Relaxed structures: Cmc21 MoP2(111) on F-43m ZnSe(110)

4 cells of MoP2(111) on 6 of ZnSe(110), with [01-1] along [1-1-4]; the film is strained by +1.8% and −2.2% in the plane and +0.4% along its normal. The learned potential PET-MAD placed the film on the substrate, for up to three pairs of terminations. DFT then relaxed up to 6 Å on each side of the interface, with the rest of the substrate held and the rest of the film rigid, and the same atoms of each slab alone.

The interface (40 Mo, 80 P, 60 Se and 60 Zn atoms), relaxed in r2SCAN+rVV10:
240
Lattice="3.9914 11.2894 0 -11.9743 0 0 0 0 44.8" pbc="T T F"
Se -7.986 4.357 6.52
Se -3.995 4.357 6.52
Se -0.003 4.357 6.52
Se -7.986 10.001 6.52
Se -3.995 10.001 6.52
Se -0.003 10.001 6.52
Zn -9.983 3.236 7.153
Zn -5.992 3.236 7.153
Zn -2 3.236 7.153
Zn -5.992 8.88 7.153
Zn -2 8.88 7.153
Zn 1.991 8.88 7.153
Zn -7.982 5.633 8.589
Zn -3.991 5.633 8.589
Zn 0.001 5.633 8.589
Zn -7.982 11.277 8.589
Zn -3.991 11.277 8.589
Zn 0.001 11.277 8.589
Se -9.979 1.408 8.691
Se -5.988 1.408 8.691
Se -1.996 1.408 8.691
Se -5.988 7.052 8.691
Se -1.996 7.052 8.691
Se 1.995 7.052 8.691
Se -7.982 4.252 10.645
Se -3.991 4.252 10.645
Se 0.001 4.252 10.645
Se -7.982 9.897 10.645
Se -3.991 9.897 10.645
Se 0.001 9.897 10.645
Zn -9.977 2.833 10.689
Zn -5.986 2.833 10.689
Zn -1.994 2.833 10.689
Zn -5.986 8.478 10.689
Zn -1.994 8.478 10.689
Zn 1.997 8.478 10.689
Zn -7.983 0 12.659
Zn -3.991 0 12.659
Zn 0 0 12.659
Se -9.979 1.411 12.659
Se -5.987 1.411 12.659
Se -1.996 1.411 12.659
Zn -7.983 5.645 12.659
Zn -3.991 5.645 12.659
Zn 0 5.645 12.659
Se -5.987 7.056 12.659
Se -1.996 7.056 12.659
Se 1.996 7.056 12.659
Zn -9.979 2.822 14.654
Zn -5.987 2.822 14.654
Zn -1.996 2.822 14.654
Se -7.983 4.234 14.654
Se -3.991 4.234 14.654
Se 0 4.234 14.654
Zn -5.987 8.467 14.654
Zn -1.996 8.467 14.654
Zn 1.996 8.467 14.654
Se -7.983 9.878 14.654
Se -3.991 9.878 14.654
Se 0 9.878 14.654
Zn -7.983 0 16.65
Zn -3.991 0 16.65
Zn 0 0 16.65
Se -9.979 1.411 16.65
Se -5.987 1.411 16.65
Se -1.996 1.411 16.65
Zn -7.983 5.645 16.65
Zn -3.991 5.645 16.65
Zn 0 5.645 16.65
Se -5.987 7.056 16.65
Se -1.996 7.056 16.65
Se 1.996 7.056 16.65
Zn -9.979 2.822 18.646
Zn -5.987 2.822 18.646
Zn -1.996 2.822 18.646
Se -7.983 4.234 18.646
Se -3.991 4.234 18.646
Se 0 4.234 18.646
Zn -5.987 8.467 18.646
Zn -1.996 8.467 18.646
Zn 1.996 8.467 18.646
Se -7.983 9.878 18.646
Se -3.991 9.878 18.646
Se 0 9.878 18.646
Zn -0.048 0.026 20.625
Se -9.987 1.353 20.56
Se -5.969 1.384 20.616
Zn -7.99 5.716 20.575
Se -5.94 7.009 20.598
Se 1.976 7.081 20.646
Se -2.026 1.45 20.71
Zn -3.933 5.594 20.709
Zn 0.004 5.629 20.651
Se -1.962 7.06 20.667
Zn -3.979 11.266 20.655
Zn 0.019 11.269 20.662
Se -7.98 4.186 22.438
Zn -9.96 2.811 22.482
Zn -5.96 2.863 22.546
Se -0.016 4.158 22.617
Zn -6.035 8.402 22.572
Se -3.987 9.765 22.58
Se -7.961 9.866 22.582
Zn -1.916 8.492 22.662
Zn 2.018 8.486 22.666
Se 0.059 9.959 22.742
Zn -2.014 2.782 22.802
Se -3.98 4.284 22.815
Se -9.737 1.347 24.378
Se -6.028 1.505 24.535
Zn -8.238 5.332 24.526
Se 1.902 6.924 24.506
Zn -0.119 5.548 24.596
Se -6.414 7.042 24.558
Zn -3.827 11.124 24.576
Zn -3.985 0.157 24.706
Se -2.032 7.121 24.682
Zn -7.609 11.026 24.674
Zn -4.202 5.751 24.844
Se -1.573 1.324 24.855
P -8.512 4.026 26.479
P -3.523 9.791 26.547
P -2.591 4.109 26.569
P 2.491 9.638 26.634
Mo -7.309 8.475 26.739
P -9.998 2.41 26.766
Mo -0.44 2.84 26.83
Mo -6.299 2.838 26.855
P 0.402 5.025 26.896
P 1.03 8.082 26.948
Mo -1.359 8.492 26.85
P -6.569 10.668 26.918
P -0.545 10.667 26.905
P -3.929 2.486 27.011
P -5.521 4.991 26.958
P -4.845 8.149 27.022
Mo -2.451 0.482 27.546
Mo -9.451 6.118 27.54
Mo -8.469 0.496 27.585
Mo -3.465 6.118 27.611
P -6.037 0.691 27.843
P -7.049 6.329 27.815
P -0.034 0.718 27.862
P -1.043 6.341 27.871
P -0.83 3.447 29.126
P -6.816 3.453 29.129
P -7.809 9.081 29.113
P -1.826 9.097 29.137
Mo -10.64 2.186 29.334
Mo -5.641 7.831 29.322
Mo 0.346 7.82 29.344
Mo -4.633 2.169 29.353
P -9.854 4.519 29.35
P -3.866 4.513 29.406
P -4.877 10.177 29.384
P 1.129 10.165 29.377
P -2.179 1.849 29.601
P -8.189 1.872 29.595
P -9.178 7.486 29.583
P -3.168 7.496 29.617
Mo -7.73 5.551 30.132
Mo -2.749 11.194 30.14
Mo -1.744 5.542 30.162
Mo 3.244 11.184 30.151
P -10.276 0.07 30.528
P -4.278 0.051 30.531
P -5.28 5.703 30.53
P 0.714 5.694 30.525
P -5.097 2.844 31.709
P 0.89 2.844 31.709
P -6.095 8.489 31.709
P -0.108 8.489 31.709
Mo -8.92 1.583 31.935
Mo -2.933 1.583 31.935
Mo -3.93 7.228 31.935
Mo 2.057 7.228 31.935
P -8.144 3.907 31.978
P -2.157 3.907 31.978
P -3.155 9.552 31.978
P 2.832 9.552 31.978
P -6.451 1.248 32.185
P -0.463 1.248 32.185
P -7.448 6.893 32.185
P -1.461 6.893 32.185
Mo -6.023 4.927 32.751
Mo -0.036 4.927 32.751
Mo -7.021 10.572 32.751
Mo -1.034 10.572 32.751
P -9.534 5.114 33.123
P -3.546 5.114 33.123
P -4.544 10.758 33.123
P 1.443 10.758 33.123
P -9.336 2.243 34.324
P -3.349 2.243 34.324
P -4.347 7.888 34.324
P 1.64 7.888 34.324
Mo -7.193 0.965 34.527
Mo -1.206 0.965 34.527
Mo -8.191 6.61 34.527
Mo -2.204 6.61 34.527
P -6.38 3.274 34.553
P -0.392 3.274 34.553
P -7.377 8.919 34.553
P -1.39 8.919 34.553
P -10.69 0.645 34.801
P -4.703 0.645 34.801
P -5.701 6.289 34.801
P 0.287 6.289 34.801
Mo -10.278 4.308 35.33
Mo -4.291 4.308 35.33
Mo -5.289 9.952 35.33
Mo 0.698 9.952 35.33
P -7.807 4.463 35.658
P -1.82 4.463 35.658
P -2.818 10.108 35.658
P 3.169 10.108 35.658
Mo -11.411 0.355 37.044
Mo -5.423 0.355 37.044
P -7.622 1.582 37.012
P -1.635 1.582 37.012
Mo -6.421 6 37.044
Mo -0.434 6 37.044
P -8.62 7.227 37.012
P -2.632 7.227 37.012
P -10.621 2.684 37.422
P -4.634 2.684 37.422
P -5.632 8.329 37.422
P 0.355 8.329 37.422
P -4.051 5.613 37.456
P 1.936 5.613 37.456
P -5.049 11.258 37.456
P 0.938 11.258 37.456
Mo -8.446 3.755 37.73
Mo -2.459 3.755 37.73
Mo -3.456 9.399 37.73
Mo 2.531 9.399 37.73
P -6.206 3.953 38.311
P -0.219 3.953 38.311
P -7.204 9.597 38.311
P -1.217 9.597 38.311

The strained slab of Cmc21 MoP2(111) alone (40 Mo and 80 P atoms), relaxed in r2SCAN+rVV10:
120
Lattice="3.9914 11.2894 0 -11.9743 0 0 0 0 25.6" pbc="T T F"
P -8.531 4.023 6.911
P -2.544 4.023 6.911
P -3.542 9.667 6.911
P 2.445 9.667 6.911
P -9.918 2.372 7.21
P -3.931 2.372 7.21
Mo -6.366 2.848 7.224
Mo -0.379 2.848 7.224
P -5.511 4.973 7.237
P 0.476 4.973 7.237
P -4.929 8.017 7.21
P 1.058 8.017 7.21
Mo -7.364 8.493 7.224
Mo -1.377 8.493 7.224
P -6.509 10.618 7.237
P -0.522 10.618 7.237
Mo -8.433 0.414 7.918
Mo -2.446 0.414 7.918
Mo -9.431 6.059 7.918
Mo -3.443 6.059 7.918
P -6.028 0.656 8.105
P -0.041 0.656 8.105
P -7.026 6.301 8.105
P -1.039 6.301 8.105
P -6.764 3.408 9.468
P -0.776 3.408 9.468
P -7.761 9.052 9.468
P -1.774 9.052 9.468
Mo -10.577 2.103 9.654
Mo -4.59 2.103 9.654
P -9.805 4.452 9.707
P -3.818 4.452 9.707
Mo -5.588 7.748 9.654
Mo 0.399 7.748 9.654
P -4.816 10.096 9.707
P 1.171 10.096 9.707
P -8.13 1.81 9.925
P -2.143 1.81 9.925
P -9.128 7.455 9.925
P -3.141 7.455 9.925
Mo -7.693 5.497 10.483
Mo -1.706 5.497 10.483
Mo -2.704 11.142 10.483
Mo 3.283 11.142 10.483
P -10.23 0 10.842
P -4.242 0 10.842
P -5.24 5.644 10.842
P 0.747 5.644 10.842
P -5.064 2.788 12.035
P 0.923 2.788 12.035
P -6.062 8.432 12.035
P -0.075 8.432 12.035
Mo -8.887 1.527 12.261
Mo -2.9 1.527 12.261
P -8.111 3.851 12.304
P -2.124 3.851 12.304
Mo -3.898 7.172 12.261
Mo 2.09 7.172 12.261
P -3.122 9.495 12.304
P 2.865 9.495 12.304
P -6.418 1.192 12.511
P -0.431 1.192 12.511
P -7.416 6.837 12.511
P -1.429 6.837 12.511
Mo -5.991 4.871 13.076
Mo -0.004 4.871 13.076
Mo -6.988 10.516 13.076
Mo -1.001 10.516 13.076
P -9.501 5.057 13.449
P -3.514 5.057 13.449
P -4.512 10.702 13.449
P 1.476 10.702 13.449
P -9.303 2.187 14.649
P -3.316 2.187 14.649
P -4.314 7.831 14.649
P 1.673 7.831 14.649
Mo -7.16 0.909 14.852
Mo -1.173 0.909 14.852
P -6.347 3.218 14.879
P -0.36 3.218 14.879
Mo -8.158 6.553 14.852
Mo -2.171 6.553 14.852
P -7.345 8.862 14.879
P -1.358 8.862 14.879
P -10.657 0.588 15.127
P -4.67 0.588 15.127
P -5.668 6.233 15.127
P 0.319 6.233 15.127
Mo -10.246 4.251 15.656
Mo -4.259 4.251 15.656
Mo -5.256 9.896 15.656
Mo 0.731 9.896 15.656
P -7.774 4.407 15.984
P -1.787 4.407 15.984
P -2.785 10.051 15.984
P 3.202 10.051 15.984
P -7.589 1.526 17.338
P -1.602 1.526 17.338
P -8.587 7.17 17.338
P -2.6 7.17 17.338
Mo -11.378 0.299 17.37
Mo -5.391 0.299 17.37
Mo -6.389 5.943 17.37
Mo -0.401 5.943 17.37
P -10.588 2.628 17.748
P -4.601 2.628 17.748
P -5.599 8.272 17.748
P 0.388 8.272 17.748
P -10.005 5.556 17.782
P -4.018 5.556 17.782
P -5.016 11.201 17.782
P 0.971 11.201 17.782
Mo -8.413 3.698 18.055
Mo -2.426 3.698 18.055
Mo -3.424 9.343 18.055
Mo 2.564 9.343 18.055
P -6.173 3.896 18.637
P -0.186 3.896 18.637
P -7.171 9.541 18.637
P -1.184 9.541 18.637
